Relaxed point defects in Mg4Se3S (R3m)

Each is one defect in a periodic cell, named by the atoms that it adds and removes. Nearby atoms may have rearranged, and its site needn't be the most stable one. Unless it was free, the lattice is the bulk crystal's, which may come from another functional.

One interstitial Si atom (Mg28S7Se21Si, charge +2), relaxed in r2SCAN+rVV10:
57
Lattice="-10.3502 -3.5854 0 -8.2802 7.1708 0 -2.07 -1.1951 -13.5403" pbc="T T T"
Mg -6.237 -1.236 -13.475
Mg -16.582 2.381 -13.479
Mg -12.463 2.381 -13.473
Mg -8.292 2.367 -13.522
Mg -14.53 -1.234 -13.446
Mg -10.394 -1.18 -13.438
Mg -10.33 5.967 -13.439
S -10.34 -3.572 -12.779
S -16.589 -0.002 -12.809
S -12.478 0.002 -12.788
S -8.288 -0.019 -12.816
S -4.161 -0.048 -12.821
S -14.523 3.563 -12.815
S -10.371 3.553 -12.847
Mg -8.293 -0.005 -10.362
Mg -4.163 0.003 -10.378
Mg -10.348 3.541 -10.4
Mg -14.539 3.558 -10.372
Mg -10.349 -3.585 -10.328
Mg -16.591 0.001 -10.349
Mg -12.453 -0.013 -10.336
Se -12.434 4.757 -9.572
Se -12.442 -2.413 -9.466
Se -8.28 -2.382 -9.45
Se -14.514 1.192 -9.457
Se -10.374 1.178 -9.468
Se -6.223 1.187 -9.476
Se -8.321 4.775 -9.472
Mg -12.439 4.763 -7.093
Mg -12.44 -2.382 -6.924
Mg -8.32 -2.401 -6.913
Mg -14.547 1.196 -6.921
Mg -10.357 1.168 -6.925
Mg -6.211 1.213 -6.935
Mg -8.292 4.736 -6.931
Se -14.499 -1.192 -6.031
Se -10.377 -1.205 -5.989
Se -6.199 -1.211 -5.959
Se -16.603 2.389 -6.025
Se -12.44 2.405 -5.954
Se -8.298 2.362 -6.029
Se -10.391 5.949 -5.949
Si -12.422 4.783 -4.185
Mg -16.482 2.325 -3.502
Mg -4.227 2.306 -3.508
Mg -8.315 2.483 -3.505
Mg -10.364 -1.206 -3.446
Mg -6.535 -1.06 -3.379
Mg -12.441 2.054 -3.372
Mg -10.077 6.15 -3.361
Se -4.175 -0.145 -2.613
Se -14.412 3.629 -2.608
Se -6.215 3.559 -2.561
Se -10.476 3.655 -2.61
Se -10.124 -3.542 -2.473
Se -12.496 -0.233 -2.478
Se -8.463 0.166 -2.472

One interstitial Si atom (Mg28S7Se21Si, charge +4), loosely relaxed in r2SCAN+rVV10:
57
Lattice="-10.3502 -3.5854 0 -8.2802 7.1708 0 -2.07 -1.1951 -13.5403" pbc="T T T"
S -10.328 -3.553 -12.904
S -16.571 0.004 -12.901
S -12.431 -0.017 -12.924
S -8.279 -0.002 -12.922
S -4.112 -0.012 -12.92
S -10.349 3.597 -12.929
S -14.474 3.567 -12.737
Si -14.48 3.572 -10.623
Mg -10.382 -3.611 -10.509
Mg -12.366 -0.024 -10.528
Mg -8.18 0.05 -10.525
Mg -4.147 0.04 -10.521
Mg -16.691 0.053 -10.512
Mg -10.346 3.461 -10.532
Se -8.013 -2.537 -9.657
Se -12.422 -2.388 -9.561
Se -10.305 1.104 -9.583
Se -6.16 1.268 -9.58
Se -14.502 1.453 -9.643
Se -12.645 4.627 -9.643
Se -8.392 4.799 -9.566
Mg -14.544 3.651 -7.712
Mg -6.321 1.166 -7.06
Mg -10.342 1.317 -7.065
Mg -12.419 -2.393 -7.029
Mg -8.207 4.721 -7.049
Mg -14.456 0.865 -6.688
Mg -12.159 4.97 -6.536
Mg -8.594 -2.266 -6.279
Se -6.242 -1.293 -6.172
Se -16.441 2.412 -6.184
Se -12.533 2.482 -6.21
Se -8.288 2.399 -6.097
Se -10.602 -0.965 -5.994
Se -4.206 2.117 -6.034
Se -10.073 6.068 -6.003
Mg -16.509 2.345 -3.462
Mg -12.433 2.379 -3.496
Mg -8.298 2.396 -3.522
Mg -6.218 -1.183 -3.448
Mg -10.446 -1.118 -3.398
Mg -4.175 2.293 -3.44
Mg -10.233 5.996 -3.411
Se -10.246 -3.532 -2.666
Se -8.293 0.009 -2.693
Se -14.468 3.601 -2.658
Se -10.374 3.585 -2.669
Se -6.22 3.557 -2.67
Se -4.103 -0.098 -2.618
Se -12.529 0.023 -2.625
Mg -10.311 -3.571 -0.102
Mg -12.44 0.001 -0.076
Mg -8.275 0.007 -0.127
Mg -4.129 0.115 -0.091
Mg -14.602 3.523 -0.116
Mg -10.225 3.502 -0.135
Mg -6.211 3.586 -0.112

One interstitial Si atom (Mg28S7Se21Si), loosely relaxed in r2SCAN+rVV10:
57
Lattice="-10.3502 -3.5854 0 -8.2802 7.1708 0 -2.07 -1.1951 -13.5403" pbc="T T T"
Mg -10.253 -1.354 -13.525
Mg -14.47 -0.954 -13.517
Mg -12.187 2.216 -13.514
Mg -16.803 2.426 -13.458
Mg -6.298 -0.473 -13.426
S -10.679 -3.684 -12.813
S -12.288 -0.112 -12.769
S -16.665 0.013 -12.787
S -8.549 0.358 -12.842
S -10.449 3.732 -12.769
S -4.138 0.296 -12.739
Si -7.251 -2.626 -12.483
S -14.341 2.678 -12.479
Mg -8.281 0.061 -10.451
Mg -10.441 -3.682 -10.423
Mg -12.382 -0.092 -10.337
Mg -16.553 -0.031 -10.349
Mg -4.156 0 -10.328
Mg -10.314 3.569 -10.338
Mg -14.231 3.315 -10.136
Se -8.19 -2.487 -9.84
Se -12.402 -2.456 -9.385
Se -10.349 1.174 -9.442
Se -6.234 1.161 -9.428
Se -8.25 4.747 -9.418
Se -12.349 4.786 -9.39
Se -14.453 0.972 -9.27
Mg -8.22 -2.388 -7.054
Mg -10.344 1.197 -6.888
Mg -6.206 1.182 -6.866
Mg -8.28 4.777 -6.858
Mg -12.402 -2.42 -6.842
Mg -12.388 4.769 -6.833
Mg -14.468 1.111 -6.741
Se -10.282 -1.219 -6.079
Se -16.541 2.433 -6.07
Se -6.206 -1.219 -6.006
Se -12.404 2.378 -5.951
Se -8.273 2.386 -5.992
Se -14.478 -1.277 -5.903
Se -10.341 5.96 -5.928
Mg -10.346 -1.16 -3.485
Mg -16.58 2.479 -3.494
Mg -6.218 -1.181 -3.403
Mg -12.443 2.417 -3.384
Mg -8.289 2.409 -3.431
Mg -4.157 2.387 -3.355
Mg -10.408 5.995 -3.367
Se -10.397 -3.545 -2.603
Se -8.285 0.014 -2.56
Se -6.233 3.674 -2.609
Se -12.417 0.023 -2.544
Se -14.516 3.608 -2.508
Se -10.353 3.593 -2.512
Se -4.177 0.019 -2.395
Mg -0.274 0.071 -0.057
Mg -6.349 3.847 -0.058

One interstitial Si atom (Mg28S7Se21Si, charge -2), relaxed in r2SCAN+rVV10:
57
Lattice="-10.3502 -3.5854 0 -8.2802 7.1708 0 -2.07 -1.1951 -13.5403" pbc="T T T"
Mg -6.291 -0.94 -13.348
Si -14.827 3.68 -13.215
S -10.648 -3.572 -13.067
S -16.696 -0.309 -13.01
S -10.453 3.601 -12.901
S -12.506 0.026 -12.802
S -8.497 0.071 -12.766
S -4.146 0.108 -12.769
S -16.132 2.694 -11.642
Mg -9.957 -3.526 -10.636
Mg -16.337 0.351 -10.611
Mg -10.32 3.72 -10.455
Mg -12.275 0.033 -10.357
Mg -8.148 0.238 -10.336
Mg -3.986 0.171 -10.342
Mg -14.447 3.76 -10.319
Se -12.13 -2.377 -9.556
Se -8.211 4.852 -9.616
Se -10.268 1.361 -9.499
Se -6.036 1.466 -9.547
Se -12.338 4.938 -9.476
Se -14.212 1.265 -9.359
Se -8.17 -2.06 -9.313
Mg -8.213 4.791 -7.086
Mg -12.246 -2.366 -6.991
Mg -6.072 1.152 -6.983
Mg -10.267 1.252 -6.952
Mg -14.357 1.206 -6.867
Mg -12.413 4.876 -6.904
Mg -8.072 -2.23 -6.798
Se -16.508 2.424 -6.203
Se -14.342 -1.204 -6.065
Se -8.153 2.414 -6.132
Se -10.243 5.993 -6.096
Se -10.248 -1.121 -6.002
Se -12.304 2.461 -6.029
Se -6.053 -1.093 -5.843
Mg -16.653 2.273 -3.682
Mg -8.187 2.255 -3.579
Mg -10.188 -1.233 -3.451
Mg -12.341 2.376 -3.476
Mg -4.044 2.372 -3.513
Mg -10.343 5.923 -3.538
Se -14.577 3.36 -2.806
Se -10.337 -3.65 -2.682
Se -10.223 3.521 -2.669
Se -6.18 3.517 -2.692
Se -12.291 -0.026 -2.638
Se -8.098 -0.078 -2.549
Se -3.929 0.093 -2.451
Mg -5.892 -1.436 -2.053
Mg -14.897 3.243 -0.257
Mg -12.434 0.012 -0.086
Mg -0.214 -0.018 -0.116
Mg -6.405 3.521 -0.122
Mg -10.511 3.587 -0.059
Mg -8.442 0.015 -0.025

One interstitial Si atom (Mg28S7Se21Si, charge -1, atomic moments summing to 0.3 μB), relaxed in r2SCAN+rVV10:
57
Lattice="-10.3502 -3.5854 0 -8.2802 7.1708 0 -2.07 -1.1951 -13.5403" pbc="T T T"
Mg -6.377 -1.04 -13.502
Mg -12.349 2.24 -13.498
S -10.639 -3.603 -12.988
S -16.676 -0.266 -13.001
S -10.342 3.596 -12.865
S -12.451 -0.112 -12.795
S -8.482 0.015 -12.798
S -4.224 0.029 -12.834
Si -14.398 3.656 -12.846
S -15.988 2.693 -11.656
Mg -9.938 -3.55 -10.589
Mg -16.305 0.322 -10.594
Mg -12.253 -0.034 -10.351
Mg -4.011 0.107 -10.401
Mg -8.136 0.18 -10.366
Mg -10.248 3.696 -10.424
Mg -14.4 3.627 -10.025
Se -12.156 -2.448 -9.568
Se -6.039 1.426 -9.592
Se -8.14 4.846 -9.566
Se -10.252 1.317 -9.513
Se -12.281 4.904 -9.437
Se -8.161 -2.112 -9.297
Se -14.201 1.153 -9.27
Mg -12.312 -2.381 -7.02
Mg -10.3 1.268 -6.967
Mg -6.114 1.256 -7.041
Mg -8.186 4.83 -7.029
Mg -12.322 4.853 -6.888
Mg -8.214 -2.273 -6.806
Mg -14.36 1.191 -6.782
Se -16.48 2.442 -6.082
Se -8.191 2.435 -6.133
Se -14.386 -1.231 -6.039
Se -10.329 -1.108 -6.029
Se -6.102 -1.097 -6.006
Se -12.318 2.477 -5.965
Se -10.229 6.012 -6.035
Mg -8.257 2.403 -3.584
Mg -10.335 -1.179 -3.486
Mg -16.563 2.393 -3.543
Mg -4.099 2.387 -3.495
Mg -10.339 5.973 -3.474
Mg -6.159 -1.141 -3.445
Mg -12.352 2.433 -3.409
Se -6.197 3.586 -2.676
Se -10.338 -3.578 -2.641
Se -12.391 0.023 -2.616
Se -8.262 0.036 -2.635
Se -4.098 0.039 -2.561
Se -14.493 3.6 -2.639
Se -10.261 3.588 -2.574
Mg -14.976 3.296 -0.167
Mg -8.374 -0.065 -0.074
Mg -12.443 -0.036 -0.064
Mg -0.214 -0.033 -0.083
Mg -6.34 3.493 -0.109

One interstitial Si atom (Mg28S7Se21Si, charge +1, atomic moments summing to 0.4 μB), relaxed in r2SCAN+rVV10:
57
Lattice="-10.3502 -3.5854 0 -8.2802 7.1708 0 -2.07 -1.1951 -13.5403" pbc="T T T"
Mg -16.731 2.245 -13.533
Mg -12.267 2.282 -13.512
S -10.457 -3.624 -12.865
S -16.648 -0.095 -12.799
S -12.372 -0.054 -12.76
S -4.143 0.191 -12.763
S -8.572 0.357 -12.829
S -10.473 3.759 -12.76
S -14.478 2.739 -12.397
Si -7.195 -2.512 -12.247
Mg -10.41 -3.693 -10.448
Mg -16.562 -0.074 -10.354
Mg -8.326 0.145 -10.419
Mg -12.382 -0.118 -10.323
Mg -4.167 -0.02 -10.336
Mg -10.331 3.591 -10.326
Mg -14.243 3.225 -9.973
Se -8.153 -2.457 -9.876
Se -12.384 -2.497 -9.435
Se -6.236 1.137 -9.425
Se -10.393 1.201 -9.429
Se -8.238 4.747 -9.449
Se -12.38 4.774 -9.381
Se -14.465 0.88 -9.242
Mg -12.401 -2.44 -6.879
Mg -8.215 -2.377 -6.928
Mg -10.346 1.213 -6.872
Mg -6.213 1.194 -6.861
Mg -8.277 4.779 -6.882
Mg -12.372 4.776 -6.816
Mg -14.456 1.092 -6.716
Se -10.304 -1.212 -6.098
Se -16.533 2.418 -6.077
Se -6.188 -1.203 -5.998
Se -12.407 2.384 -5.952
Se -8.274 2.4 -5.998
Se -14.466 -1.298 -5.923
Se -10.32 5.961 -5.929
Mg -10.353 -1.164 -3.509
Mg -16.565 2.466 -3.502
Mg -6.229 -1.167 -3.412
Mg -12.42 2.405 -3.396
Mg -8.298 2.438 -3.442
Mg -4.157 2.392 -3.393
Mg -10.379 6.011 -3.368
Se -10.36 -3.537 -2.597
Se -12.417 0.008 -2.557
Se -8.301 0.037 -2.589
Se -6.227 3.668 -2.606
Se -14.491 3.611 -2.529
Se -10.363 3.614 -2.498
Se -4.178 0.022 -2.434
Mg -0.146 0.105 -0.056
Mg -6.393 3.843 -0.067
Mg -8.287 -0.033 -0.039
Mg -12.395 0.132 -0.001
Mg -4.282 0.785 -0.01

One interstitial Si atom (Mg28S7Se21Si, charge +3, atomic moments summing to 0.6 μB), relaxed in r2SCAN+rVV10:
57
Lattice="-10.3502 -3.5854 0 -8.2802 7.1708 0 -2.07 -1.1951 -13.5403" pbc="T T T"
S -10.348 -3.563 -12.867
S -16.574 -0.005 -12.877
S -12.439 -0.017 -12.887
S -8.288 -0.003 -12.883
S -4.141 -0.02 -12.879
S -14.519 3.544 -12.896
S -10.378 3.59 -12.881
Si -14.485 3.607 -10.697
Mg -10.388 -3.594 -10.458
Mg -16.643 0.04 -10.472
Mg -12.383 -0.004 -10.478
Mg -8.209 0.042 -10.473
Mg -4.139 0.026 -10.462
Mg -10.343 3.509 -10.467
Se -10.318 1.139 -9.554
Se -6.17 1.25 -9.556
Se -14.495 1.392 -9.558
Se -8.141 -2.472 -9.516
Se -12.428 -2.37 -9.519
Se -12.513 4.71 -9.481
Se -8.342 4.8 -9.548
Mg -14.474 3.603 -7.752
Mg -12.41 -2.393 -6.974
Mg -6.297 1.119 -7.027
Mg -10.361 1.316 -7.025
Mg -8.166 4.729 -7.022
Mg -8.601 -2.235 -6.806
Mg -14.461 0.842 -6.824
Mg -12.103 4.986 -6.807
Se -6.225 -1.338 -6.198
Se -16.418 2.443 -6.208
Se -12.533 2.483 -6.201
Se -8.27 2.386 -6.09
Se -10.54 -0.996 -5.997
Se -4.202 2.133 -6.006
Se -10.068 6.048 -5.987
Mg -6.232 -1.214 -3.52
Mg -16.539 2.388 -3.524
Mg -12.444 2.383 -3.519
Mg -8.28 2.392 -3.514
Mg -10.386 -1.158 -3.419
Mg -4.171 2.339 -3.425
Mg -10.283 5.991 -3.415
Se -8.268 0.008 -2.658
Se -14.487 3.588 -2.663
Se -10.37 3.572 -2.674
Se -10.287 -3.558 -2.622
Se -4.144 -0.069 -2.636
Se -12.476 0.015 -2.626
Se -6.224 3.601 -2.646
Mg -10.338 -3.58 -0.065
Mg -12.441 -0.007 -0.069
Mg -8.282 0.002 -0.095
Mg -4.153 0.096 -0.104
Mg -14.627 3.512 -0.128
Mg -10.26 3.503 -0.137
Mg -6.232 3.591 -0.078
